Relaxed structures: P63mc MoN(10-10) on I4mm BaSrTi2O6(110) [perovskite (100)]

1 cell of MoN(10-10) on 1 of BaSrTi2O6(110), with [1-210] along [1-11]; the film is strained by −0.8% and −2.5% in the plane and +2.3% along its normal. The learned potential PET-MAD placed the film on the substrate, for up to three pairs of terminations. DFT then relaxed up to 6 Å on each side of the interface, with the rest of the substrate held and the rest of the film rigid, and the same atoms of each slab alone.

The interface (5 Ba, 24 Mo, 24 N, 30 O, 5 Sr and 10 Ti atoms), relaxed in r2SCAN+rVV10:
98
Lattice="5.5915 0 0 -0.0288 5.5914 0 0 0 48" pbc="T T F"
Ba 2.768 2.816 7.343
O 2.719 0.034 7.354
O 5.54 2.867 7.354
Sr 0 0.008 7.628
Ti 2.793 0.007 9.251
O 4.146 1.434 9.262
O 1.347 1.451 9.278
Ti -0.013 2.805 9.25
O 1.335 4.23 9.294
O 4.117 4.235 9.276
Ba 5.572 0.024 11.308
O 2.752 0.059 11.281
Sr 2.778 2.807 11.304
O 5.513 2.838 11.281
O 1.331 1.457 13.237
O 4.134 1.45 13.232
Ti -0.013 2.795 13.237
O 1.324 4.246 13.242
O 4.112 4.253 13.237
Ti 2.768 5.59 13.237
O 2.739 0.049 15.209
Sr 5.584 0.007 15.209
Ba 2.758 2.819 15.209
O 5.528 2.852 15.209
O 1.331 1.457 17.181
O 4.134 1.45 17.186
Ti -0.013 2.795 17.181
O 1.324 4.246 17.176
O 4.112 4.253 17.181
Ti 2.768 5.59 17.181
Ba 5.568 0.024 19.152
O 2.747 0.056 19.152
Sr 2.774 2.803 19.152
O 5.521 2.845 19.152
O 1.335 1.469 21.13
O 4.138 1.463 21.133
Ti 5.571 2.778 21.093
O 1.329 4.25 21.123
O 4.113 4.257 21.126
Ti 2.758 5.575 21.143
O 2.738 0.027 23.095
Ba 2.748 2.835 23.113
O 5.539 2.873 23.065
Sr 5.537 5.573 23.105
Ti 5.538 2.73 24.98
Ti 2.754 0.07 25.109
O 1.326 1.423 25.099
O 4.161 1.433 25.083
O 1.29 4.309 25.107
O 4.197 4.327 25.085
N 5.532 2.825 26.915
N 2.765 2.884 26.911
Mo 4.104 4.343 27.145
Mo 1.368 4.311 27.183
Mo 1.417 1.468 27.471
Mo 4.08 1.48 27.514
N 5.531 5.499 28.191
N 2.742 5.425 28.331
N 1.359 2.872 29.138
N 4.146 2.761 29.196
Mo 0.011 1.349 29.767
Mo 2.708 1.381 29.81
Mo 5.503 4.149 30.058
Mo 2.778 4.162 30.092
N 1.35 0.03 30.805
N 4.174 0.081 30.797
N 5.55 2.648 31.565
N 2.749 2.666 31.645
Mo 1.306 4.135 32.312
Mo 4.182 4.143 32.316
Mo 1.316 1.339 32.607
Mo 4.199 1.348 32.601
N 2.737 5.453 33.32
N 5.537 5.452 33.363
N 1.355 2.842 34.112
N 4.174 2.909 34.114
Mo 2.83 1.387 34.844
Mo 5.513 1.391 34.873
Mo 2.706 4.187 35.124
Mo 0.023 4.183 35.154
N 4.175 0.014 35.883
N 1.387 0.09 35.888
N 2.769 2.685 36.644
N 5.56 2.687 36.661
Mo 1.373 4.14 37.464
Mo 4.143 4.125 37.485
Mo 1.378 1.395 37.622
Mo 4.165 1.384 37.611
N 2.75 5.532 38.348
N 5.546 5.531 38.342
N 1.372 2.812 39.337
N 4.167 2.751 39.312
Mo 0.018 1.321 39.891
Mo 2.739 1.321 39.895
Mo 2.827 4.271 39.933
Mo 5.486 4.273 39.927
N 4.18 0.004 40.694
N 1.354 5.508 40.668

The strained slab of P63mc MoN(10-10) alone (24 Mo and 24 N atoms), relaxed in r2SCAN+rVV10:
48
Lattice="5.5915 0 0 -0.0288 5.5914 0 0 0 28" pbc="T T F"
N 2.745 2.636 7.001
N 5.542 2.758 7.05
Mo 1.457 4.028 7.768
Mo 4.026 4.035 7.784
Mo 1.314 1.378 7.878
Mo 4.191 1.386 7.876
N 5.526 5.454 8.332
N 2.728 5.546 8.472
N 1.344 2.778 9.413
N 4.137 2.753 9.42
Mo 2.732 1.325 10.124
Mo 5.56 1.309 10.112
Mo 5.511 4.14 10.236
Mo 2.752 4.137 10.287
N 1.348 0.012 11.093
N 4.163 0.042 11.091
N 5.54 2.645 11.832
N 2.744 2.673 11.903
Mo 1.299 4.121 12.585
Mo 4.175 4.129 12.589
Mo 1.309 1.325 12.88
Mo 4.192 1.333 12.874
N 2.73 5.439 13.593
N 5.53 5.437 13.636
N 1.348 2.828 14.384
N 4.167 2.894 14.387
Mo 2.824 1.372 15.117
Mo 5.506 1.377 15.146
Mo 0.016 4.168 15.427
Mo 2.699 4.173 15.397
N 4.168 0 16.156
N 1.379 0.076 16.161
N 2.762 2.67 16.917
N 5.553 2.672 16.934
Mo 1.365 4.125 17.737
Mo 4.136 4.111 17.758
Mo 1.371 1.381 17.895
Mo 4.158 1.37 17.884
N 2.743 5.518 18.621
N 5.539 5.517 18.615
N 4.16 2.737 19.585
N 1.365 2.797 19.61
Mo 0.011 1.307 20.164
Mo 2.732 1.306 20.168
Mo 2.82 4.256 20.206
Mo 5.478 4.259 20.2
N 1.347 5.494 20.941
N 4.145 5.581 20.967

The interface (5 Ba, 24 Mo, 24 N, 30 O, 5 Sr and 10 Ti atoms), relaxed in r2SCAN+rVV10:
98
Lattice="5.5915 0 0 -0.0288 5.5914 0 0 0 48" pbc="T T F"
Ba 2.768 2.816 7.347
O 2.719 0.034 7.357
O 5.54 2.867 7.357
Sr 0 0.008 7.632
Ti 2.793 0.007 9.254
O 4.146 1.434 9.266
O 1.347 1.451 9.282
Ti -0.013 2.805 9.254
O 1.335 4.23 9.298
O 4.117 4.235 9.279
Ba 5.572 0.024 11.312
O 2.752 0.059 11.284
Sr 2.778 2.807 11.307
O 5.513 2.838 11.285
O 1.331 1.457 13.241
O 4.134 1.45 13.236
Ti -0.013 2.795 13.241
O 1.324 4.246 13.246
O 4.112 4.253 13.241
Ti 2.768 5.59 13.241
O 2.739 0.049 15.212
Sr 5.584 0.007 15.212
Ba 2.758 2.819 15.212
O 5.528 2.852 15.212
O 1.331 1.457 17.184
O 4.134 1.45 17.189
Ti -0.013 2.795 17.184
O 1.324 4.246 17.179
O 4.112 4.253 17.184
Ti 2.768 5.59 17.184
Ba 5.568 0.024 19.156
O 2.747 0.056 19.156
Sr 2.774 2.803 19.156
O 5.521 2.845 19.156
O 1.331 1.466 21.129
O 4.137 1.457 21.129
Ti 5.576 2.789 21.095
O 1.325 4.247 21.135
O 4.109 4.252 21.134
Ti 2.765 5.579 21.146
O 2.743 0.052 23.099
Sr 5.566 0.052 23.109
Ba 2.746 2.812 23.119
O 5.535 2.852 23.07
Ti 5.528 2.916 24.985
O 1.3 1.35 25.092
O 4.209 1.352 25.077
O 1.325 4.233 25.118
O 4.155 4.241 25.109
Ti 2.727 5.589 25.11
N 2.761 2.777 26.92
N 5.536 2.839 26.922
Mo 1.379 1.348 27.164
Mo 4.122 1.331 27.152
Mo 1.411 4.194 27.477
Mo 4.08 4.196 27.511
N 5.56 0.181 28.201
N 2.764 0.248 28.323
N 1.355 2.822 29.145
N 4.14 2.919 29.2
Mo -0.008 4.328 29.779
Mo 2.697 4.303 29.812
Mo 2.776 1.516 30.09
Mo 5.526 1.534 30.07
N 4.166 0.024 30.792
N 1.353 0.052 30.817
N 2.741 2.993 31.619
N 5.55 3.058 31.598
Mo 1.298 1.547 32.335
Mo 4.207 1.542 32.306
Mo 1.4 4.339 32.616
Mo 4.083 4.343 32.586
N 5.541 0.202 33.348
N 2.768 0.268 33.344
N 1.333 2.81 34.14
N 4.133 2.813 34.098
Mo 2.763 4.299 34.857
Mo 5.478 4.291 34.853
Mo 2.78 1.504 35.142
Mo 5.489 1.496 35.148
N 4.144 0.03 35.913
N 1.345 0.056 35.871
N 2.735 3.022 36.658
N 5.522 2.982 36.653
Mo 4.104 1.55 37.478
Mo 1.369 1.554 37.469
Mo 1.292 4.297 37.617
Mo 4.156 4.29 37.632
N 2.742 0.131 38.342
N 5.544 0.174 38.353
N 1.335 2.934 39.319
N 4.133 2.88 39.363
Mo 0.013 1.417 39.938
Mo 2.68 1.419 39.917
Mo 2.752 4.369 39.901
Mo 5.492 4.37 39.909
N 1.351 0.101 40.699
N 4.143 0.187 40.672

The strained slab of P63mc MoN(10-10) alone (24 Mo and 24 N atoms), relaxed in r2SCAN+rVV10:
48
Lattice="5.5915 0 0 -0.0288 5.5914 0 0 0 28" pbc="T T F"
N 5.538 2.9 7.045
N 2.741 3.017 7.004
Mo 1.474 1.618 7.762
Mo 4.023 1.622 7.773
Mo 1.271 4.284 7.865
Mo 4.193 4.283 7.87
N 5.551 0.216 8.41
N 2.756 0.105 8.473
N 1.34 2.891 9.413
N 4.143 2.897 9.422
Mo 2.729 4.337 10.12
Mo 5.536 4.344 10.113
Mo 2.744 1.529 10.273
Mo 5.549 1.515 10.259
N 1.362 0.043 11.102
N 4.152 0.043 11.081
N 2.738 2.962 11.881
N 5.541 3.045 11.868
Mo 1.293 1.539 12.604
Mo 4.202 1.534 12.575
Mo 1.395 4.33 12.885
Mo 4.078 4.335 12.855
N 5.536 0.193 13.617
N 2.763 0.26 13.613
N 1.328 2.801 14.409
N 4.128 2.804 14.367
Mo 2.758 4.291 15.126
Mo 5.473 4.282 15.122
Mo 2.775 1.495 15.411
Mo 5.483 1.487 15.417
N 1.34 0.048 16.14
N 4.139 0.021 16.182
N 2.729 3.014 16.926
N 5.517 2.973 16.922
Mo 1.363 1.546 17.738
Mo 4.098 1.541 17.747
Mo 1.287 4.289 17.886
Mo 4.151 4.282 17.9
N 2.736 0.123 18.611
N 5.538 0.165 18.622
N 1.329 2.925 19.588
N 4.128 2.871 19.632
Mo 0.007 1.408 20.207
Mo 2.675 1.41 20.186
Mo 2.747 4.361 20.17
Mo 5.486 4.362 20.178
N 4.137 0.178 20.941
N 1.346 0.093 20.968

The interface (5 Ba, 24 Mo, 24 N, 30 O, 5 Sr and 10 Ti atoms), relaxed in r2SCAN+rVV10:
98
Lattice="5.5915 0 0 -0.0288 5.5914 0 0 0 48" pbc="T T F"
O 4.052 1.434 7
O 1.283 1.476 7.007
O 1.266 4.208 6.995
O 4.03 4.243 7.012
Ti 2.86 0.03 7.113
Ti 0.057 2.826 7.11
Sr 2.8 2.828 8.834
Ba 5.584 0.033 8.914
O 2.732 0.042 8.971
O 5.501 2.837 8.97
O 4.104 1.436 10.937
O 4.089 4.256 10.943
Ti 2.846 0.019 10.964
O 1.296 1.448 10.955
Ti 0.034 2.813 10.963
O 1.292 4.233 10.952
O 2.739 0.049 12.909
Sr 5.584 0.007 12.909
Ba 2.758 2.819 12.909
O 5.528 2.852 12.909
O 1.331 1.457 14.881
O 4.134 1.45 14.886
Ti -0.013 2.795 14.881
O 1.324 4.246 14.876
O 4.112 4.253 14.881
Ti 2.768 5.59 14.881
Ba 5.568 0.024 16.852
O 2.747 0.056 16.852
Sr 2.774 2.803 16.852
O 5.521 2.845 16.852
O 1.331 1.457 18.824
O 4.134 1.45 18.819
Ti -0.013 2.795 18.824
O 1.324 4.246 18.829
O 4.112 4.253 18.824
Ti 2.768 5.59 18.824
O 2.742 0.021 20.824
Sr 5.567 0.014 20.781
Ba 2.749 2.829 20.799
O 5.525 2.869 20.785
Ti 2.76 0.049 22.666
O 1.354 1.396 22.785
O 4.109 1.404 22.786
Ti 5.548 2.807 22.879
O 1.364 4.246 22.874
O 4.082 4.26 22.869
O 5.512 2.745 24.66
Sr 2.751 2.856 24.716
Ba 5.512 5.583 24.759
O 2.737 0.364 25.229
N 4.019 4.12 27.061
N 1.272 4.212 27.069
Mo 2.688 5.586 27.114
Mo 5.546 2.756 27.902
Mo 2.599 2.761 28.043
Mo 5.349 5.481 28.002
N 4.015 1.298 28.526
N 1.3 1.221 28.564
N 2.639 4.24 29.542
N 5.434 4.07 29.557
Mo 1.308 2.714 30.231
Mo 3.982 2.704 30.226
Mo 1.167 5.521 30.399
Mo 4.095 5.511 30.427
N 2.644 1.366 31.22
N 5.455 1.435 31.184
N 1.239 4.012 31.961
N 4.037 4.035 32.002
Mo 2.589 5.491 32.707
Mo 5.465 5.5 32.711
Mo 2.599 2.696 33.001
Mo 5.482 2.704 32.996
N 4.049 1.218 33.715
N 1.258 1.216 33.758
N 2.639 4.198 34.506
N 5.457 4.265 34.508
Mo 4.114 2.743 35.238
Mo 1.205 2.747 35.268
Mo 1.307 5.539 35.548
Mo 3.99 5.543 35.518
N 2.67 1.446 36.283
N 5.458 1.37 36.278
N 4.052 4.041 37.038
N 1.252 4.043 37.056
Mo 2.656 5.496 37.859
Mo 5.426 5.482 37.88
Mo 5.449 2.74 38.005
Mo 2.662 2.751 38.016
N 1.267 1.296 38.737
N 4.063 1.297 38.743
N 5.451 4.108 39.707
N 2.655 4.168 39.732
Mo 1.206 0.038 40.322
Mo 4.139 0.035 40.327
Mo 1.301 2.677 40.286
Mo 4.022 2.677 40.289
N 2.666 1.273 41.063
N 5.464 1.36 41.089
